Relaxed point defects in Ba2NiUO6 (Fm-3m)

Each is one defect in a periodic cell, named by the atoms that it adds and removes. Nearby atoms may have rearranged, and its site needn't be the most stable one. Unless it was free, the lattice is the bulk crystal's, which may come from another functional.

One interstitial Mn atom (Ba16MnNi8O48U8, net moment 21 μB), relaxed in r2SCAN+U with the lattice free:
81
Lattice="-8.4415 -8.4817 0.0679 -8.3482 8.3888 0.0085 -8.3565 -0.0167 -8.4012" pbc="T T T"
O -18.823 -4.247 -8.33
O -20.925 -2.145 -8.297
O -12.477 -2.117 -8.319
O -14.583 -0.066 -8.33
O -22.985 -0.107 -8.245
O -16.707 2.031 -8.184
O -16.704 -6.202 -8.056
Ni -9.125 -1.226 -7.631
O -16.713 4.416 -6.35
O -12.635 -4.334 -6.269
O -16.721 -4.017 -6.278
Ba -18.856 -2.159 -6.263
Ba -14.631 -2.155 -6.254
O -16.803 -0.241 -6.311
O -20.872 -0.004 -6.278
O -12.426 0.001 -6.312
Ba -18.875 2.063 -6.269
Ba -14.593 2.069 -6.328
Ba -10.41 2.106 -6.314
O -12.54 4.147 -6.313
Ba -14.539 6.284 -6.282
Ba -14.654 -6.342 -6.166
O -8.49 -0.137 -6.212
Ba -10.746 -2.368 -5.987
O -16.716 2.068 -4.47
U -16.727 -0.013 -4.258
O -14.647 0.006 -4.321
O -6.295 -0.047 -4.251
O -8.395 2.042 -4.347
O -10.429 4.225 -4.262
O -12.506 6.287 -4.3
O -12.645 -2.146 -4.155
Ni -12.564 -0.048 -4.17
O -12.513 2.109 -4.163
Ni -16.745 4.164 -4.194
O -14.596 4.194 -4.201
U -12.507 4.199 -4.234
O -12.63 -6.443 -4.06
Ni -16.781 -4.289 -4.138
O -14.762 -4.321 -4.089
U -12.648 -4.318 -4.103
O -10.484 -4.295 -4.14
Ni -20.949 -0.084 -4.145
O -10.473 -0.065 -4.051
O -18.813 -0.046 -4.126
U -8.39 -0.039 -4.139
O -16.741 -2.098 -3.979
O -8.397 -2.12 -4.006
O -16.612 0.329 -2.223
Ba -14.533 2.195 -2.203
Ba -10.453 6.284 -2.216
Ba -10.558 -6.3 -2.115
O -8.389 -4.404 -2.052
Ba -14.626 -2.203 -2.099
Ba -10.537 -2.178 -2.067
Ba -6.266 -2.097 -2.084
O -12.664 -0.07 -2.05
O -4.194 -0.103 -2.068
O -8.292 0.132 -2.073
Ba -10.478 2.048 -2.088
Ba -6.238 2.073 -2.104
O -8.413 3.88 -2.084
O -12.502 4.25 -2.146
O -12.594 -4.249 -1.979
O -8.337 6.162 -0.551
Mn -16.511 0.374 -0.276
O -8.406 -2.093 -0.161
O -1.992 0.069 -0.106
U -8.379 -4.147 0.033
O -6.296 -4.136 -0.031
U -12.556 -0.034 0.034
O -10.486 -0.011 -0.043
Ni -8.365 -0.024 0.016
U -4.137 -0.032 0.013
O -4.148 2.045 -0.038
O -12.605 2.052 -0.049
O -10.451 4.102 0.03
U -8.378 4.113 -0.021
Ni -12.553 4.162 0.04
O -6.295 4.169 -0.018
Ni -12.595 -4.271 0.053
